Relaxed structures: Pm-3m BaZrO3(110) on P42/nmc HfO2(001)

3 cells of BaZrO3(110) on 6 of HfO2(001), with [1-11] along [100]; the film is strained by +4.1% and −1.9% in the plane and −0.5% along its normal. The learned potential PET-MAD placed the film on the substrate, for up to three pairs of terminations. DFT then relaxed up to 6 Å on each side of the interface, with the rest of the substrate held and the rest of the film rigid, and the same atoms of each slab alone.

The interface (21 Ba, 42 Hf, 147 O and 21 Zr atoms), relaxed in r2SCAN+rVV10:
231
Lattice="7.1284 0 0 0 10.6927 0 0 0 51.84" pbc="T T F"
O 1.755 0.008 6.777
O 5.319 0.008 6.777
O 1.755 3.572 6.777
O 5.319 3.572 6.777
O 1.755 7.136 6.777
O 5.319 7.136 6.777
Hf 1.76 1.789 7.721
Hf 5.324 1.789 7.721
Hf 1.76 5.354 7.721
Hf 5.324 5.354 7.721
Hf 1.76 8.918 7.721
Hf 5.324 8.918 7.721
O 3.543 1.791 8.655
O 7.107 1.791 8.655
O 3.543 5.355 8.655
O 7.107 5.355 8.655
O 3.543 8.92 8.655
O 7.107 8.92 8.655
O 1.761 0.007 9.386
O 5.325 0.007 9.386
O 1.761 3.571 9.386
O 5.325 3.571 9.386
O 1.761 7.135 9.386
O 5.325 7.135 9.386
Hf 3.541 0.001 10.36
Hf 7.105 0.001 10.36
Hf 3.541 3.565 10.36
Hf 7.105 3.565 10.36
Hf 3.541 7.129 10.36
Hf 7.105 7.129 10.36
O 3.56 1.783 11.358
O 7.124 1.783 11.358
O 3.56 5.347 11.358
O 7.124 5.347 11.358
O 3.56 8.911 11.358
O 7.124 8.911 11.358
O 1.784 0 11.956
O 5.348 0 11.956
O 1.784 3.564 11.956
O 5.348 3.564 11.956
O 1.784 7.129 11.956
O 5.348 7.129 11.956
Hf 1.782 1.782 12.97
Hf 5.346 1.782 12.97
Hf 1.782 5.346 12.97
Hf 5.346 5.346 12.97
Hf 1.782 8.911 12.97
Hf 5.346 8.911 12.97
O 0 1.782 14.008
O 3.564 1.782 14.008
O 0 5.346 14.008
O 3.564 5.346 14.008
O 0 8.911 14.008
O 3.564 8.911 14.008
O 1.782 0 14.507
O 5.346 0 14.507
O 1.782 3.564 14.507
O 5.346 3.564 14.507
O 1.782 7.128 14.507
O 5.346 7.128 14.507
Hf 0 0 15.546
Hf 3.564 0 15.546
Hf 0 3.564 15.546
Hf 3.564 3.564 15.546
Hf 0 7.128 15.546
Hf 3.564 7.128 15.546
O 0 1.782 16.584
O 3.564 1.782 16.584
O 0 5.346 16.584
O 3.564 5.346 16.584
O 0 8.911 16.584
O 3.564 8.911 16.584
O 1.782 0 17.084
O 5.346 0 17.084
O 1.782 3.564 17.084
O 5.346 3.564 17.084
O 1.782 7.128 17.084
O 5.346 7.128 17.084
Hf 1.782 1.782 18.122
Hf 5.346 1.782 18.122
Hf 1.782 5.346 18.122
Hf 5.346 5.346 18.122
Hf 1.782 8.911 18.122
Hf 5.346 8.911 18.122
O 0.003 5.042 19.03
O 0.004 1.699 19.1
O 3.567 8.668 19.069
O 3.541 1.616 19.167
O 3.572 5.391 19.198
O 7.115 8.918 19.216
O 5.28 3.458 19.641
O 5.327 10.639 19.625
O 1.884 3.526 19.721
O 1.682 7.028 19.715
O 5.479 6.992 19.796
O 1.853 10.486 19.816
Hf 7.097 3.558 20.57
Hf 3.548 7.156 20.612
Hf 7.085 10.681 20.638
Hf 3.631 0.041 20.793
Hf 3.59 3.663 20.823
Hf 0.023 7.239 20.939
O 0.549 1.766 21.45
O 4.208 8.867 21.501
O 0.071 5.306 21.593
O 3.628 1.823 21.823
O 3.914 5.485 21.814
O 0.17 9.073 21.933
O 5.551 0.232 22.21
O 5.597 3.406 22.185
O 2.001 7.282 22.285
O 2.192 3.757 22.475
O 2.304 10.55 22.668
O 5.941 7.11 22.795
Hf 1.756 1.808 23.077
Hf 5.439 9.093 23.242
Hf 5.938 5.109 23.309
Hf 2.409 5.609 23.403
Hf 5.177 1.795 23.532
Hf 1.798 8.876 23.696
O 3.753 8.514 24.041
O 0.089 1.456 24.084
O 0.618 4.973 24.174
O 3.075 2.047 24.607
O 4.048 5.327 24.609
O 5.716 3.403 24.702
O 6.929 8.804 24.727
O 4.842 0.155 24.816
O 1.879 7.062 24.964
O 2.03 9.824 25.735
Zr 3.321 0.658 26.18
Zr 0.474 7.547 26.312
Ba 4.059 7.617 26.345
Ba 6.831 0.416 26.396
Ba 1.807 3.994 26.361
Zr 5.284 4.12 26.463
O 6.379 6.029 26.515
O 4.314 2.406 26.885
O 1.825 1.512 27.681
O 3.983 5.131 27.686
O 4.19 10.28 27.744
O 6.696 3.437 27.782
O 1.764 6.956 27.838
O 6.703 8.761 27.772
Zr 0.661 2.361 29.243
Zr 5.399 9.49 29.246
O 6.572 0.632 29.297
O 1.831 4.171 29.335
Zr 2.987 5.938 29.279
Ba 6.583 5.924 29.333
O 4.243 7.708 29.304
Ba 1.852 9.49 29.257
Ba 4.204 2.317 29.382
O 1.832 1.492 30.738
O 6.584 3.274 30.738
O 4.208 5.056 30.738
O 1.832 6.839 30.738
O 6.584 8.621 30.738
O 4.208 10.403 30.738
Zr 3.02 0.601 32.214
Ba 6.584 0.601 32.214
O 4.208 2.383 32.214
Ba 1.832 4.165 32.214
Zr 5.396 4.165 32.214
O 6.584 5.948 32.214
Zr 0.644 7.73 32.214
Ba 4.208 7.73 32.214
O 1.832 9.512 32.214
O 1.832 1.492 33.69
O 6.584 3.274 33.69
O 4.208 5.056 33.69
O 1.832 6.839 33.69
O 6.584 8.621 33.69
O 4.208 10.403 33.69
O 6.584 0.601 35.166
Zr 0.644 2.383 35.166
Ba 4.208 2.383 35.166
O 1.832 4.165 35.166
Zr 3.02 5.948 35.166
Ba 6.584 5.948 35.166
O 4.208 7.73 35.166
Ba 1.832 9.512 35.166
Zr 5.396 9.512 35.166
O 1.832 1.492 36.642
O 6.584 3.274 36.642
O 4.208 5.056 36.642
O 1.832 6.839 36.642
O 6.584 8.621 36.642
O 4.208 10.403 36.642
Zr 3.02 0.601 38.118
Ba 6.584 0.601 38.118
O 4.208 2.383 38.118
Ba 1.832 4.165 38.118
Zr 5.396 4.165 38.118
O 6.584 5.948 38.118
Zr 0.644 7.73 38.118
Ba 4.208 7.73 38.118
O 1.832 9.512 38.118
O 1.832 1.492 39.594
O 6.584 3.274 39.594
O 4.208 5.056 39.594
O 1.832 6.839 39.594
O 6.584 8.621 39.594
O 4.208 10.403 39.594
Ba 4.207 2.36 41.03
Ba 6.583 5.925 41.03
Ba 1.831 9.489 41.03
O 6.58 0.616 41.081
Zr 0.67 2.369 41.086
O 1.828 4.181 41.081
Zr 3.046 5.933 41.086
O 4.204 7.745 41.081
Zr 5.423 9.498 41.086
O 6.407 3.413 42.324
O 1.655 6.977 42.324
O 4.031 10.541 42.324
O 1.692 1.645 42.721
O 4.068 5.209 42.721
O 6.444 8.773 42.721
Zr 3.171 0.466 43.969
Zr 5.548 4.03 43.969
Zr 0.795 7.594 43.969
Ba 6.621 0.628 44.085
O 4.099 2.477 44.055
Ba 1.869 4.192 44.085
O 6.475 6.042 44.055
Ba 4.245 7.756 44.085
O 1.723 9.606 44.055
O 6.853 3.134 45.053
O 2.101 6.698 45.053
O 4.477 10.262 45.053

The strained slab of Pm-3m BaZrO3(110) alone (21 Ba, 63 O and 21 Zr atoms), relaxed in r2SCAN+rVV10:
105
Lattice="7.1284 0 0 0 10.6927 0 0 0 33.6" pbc="T T F"
O 6.835 3.145 6.915
O 2.083 6.709 6.915
O 4.459 10.274 6.915
Ba 6.61 0.629 7.879
O 4.091 2.477 7.927
Ba 1.858 4.193 7.879
O 6.468 6.041 7.927
Ba 4.234 7.757 7.879
O 1.715 9.605 7.927
Zr 3.157 0.469 8.005
Zr 5.533 4.033 8.005
Zr 0.781 7.597 8.005
O 1.68 1.647 9.246
O 4.056 5.211 9.246
O 6.432 8.775 9.246
O 6.399 3.412 9.646
O 1.646 6.976 9.646
O 4.023 10.54 9.646
O 6.573 0.617 10.888
Zr 0.661 2.369 10.883
Ba 4.197 2.358 10.939
O 1.821 4.181 10.888
Zr 3.037 5.933 10.883
Ba 6.573 5.922 10.939
O 4.197 7.746 10.888
Ba 1.821 9.486 10.939
Zr 5.413 9.497 10.883
O 1.824 1.494 12.373
O 6.577 3.276 12.373
O 4.2 5.058 12.373
O 1.824 6.84 12.373
O 6.577 8.622 12.373
O 4.2 10.404 12.373
Zr 3.012 0.603 13.849
Ba 6.577 0.603 13.849
O 4.2 2.385 13.849
Ba 1.824 4.167 13.849
Zr 5.388 4.167 13.849
O 6.577 5.949 13.849
Zr 0.636 7.731 13.849
Ba 4.2 7.731 13.849
O 1.824 9.513 13.849
O 1.824 1.494 15.325
O 6.577 3.276 15.325
O 4.2 5.058 15.325
O 1.824 6.84 15.325
O 6.577 8.622 15.325
O 4.2 10.404 15.325
O 6.577 0.603 16.801
Zr 0.636 2.385 16.801
Ba 4.2 2.385 16.801
O 1.824 4.167 16.801
Zr 3.012 5.949 16.801
Ba 6.577 5.949 16.801
O 4.2 7.731 16.801
Ba 1.824 9.513 16.801
Zr 5.388 9.513 16.801
O 1.824 1.494 18.276
O 6.577 3.276 18.276
O 4.2 5.058 18.276
O 1.824 6.84 18.276
O 6.577 8.622 18.276
O 4.2 10.404 18.276
Zr 3.012 0.603 19.752
Ba 6.577 0.603 19.752
O 4.2 2.385 19.752
Ba 1.824 4.167 19.752
Zr 5.388 4.167 19.752
O 6.577 5.949 19.752
Zr 0.636 7.731 19.752
Ba 4.2 7.731 19.752
O 1.824 9.513 19.752
O 1.824 1.494 21.228
O 6.577 3.276 21.228
O 4.2 5.058 21.228
O 1.824 6.84 21.228
O 6.577 8.622 21.228
O 4.2 10.404 21.228
O 6.573 0.618 22.716
Zr 0.663 2.371 22.721
Ba 4.199 2.362 22.664
O 1.82 4.182 22.716
Zr 3.039 5.935 22.721
Ba 6.576 5.926 22.664
O 4.196 7.746 22.716
Ba 1.823 9.49 22.664
Zr 5.415 9.499 22.721
O 6.4 3.414 23.958
O 1.648 6.978 23.958
O 4.024 10.543 23.958
O 1.684 1.646 24.355
O 4.06 5.211 24.355
O 6.437 8.775 24.355
Zr 3.164 0.467 25.604
Zr 5.54 4.032 25.604
Zr 0.788 7.596 25.604
Ba 6.614 0.629 25.72
O 4.092 2.479 25.689
Ba 1.862 4.194 25.72
O 6.468 6.043 25.689
Ba 4.238 7.758 25.72
O 1.716 9.607 25.689
O 6.846 3.135 26.688
O 2.094 6.699 26.688
O 4.47 10.264 26.688
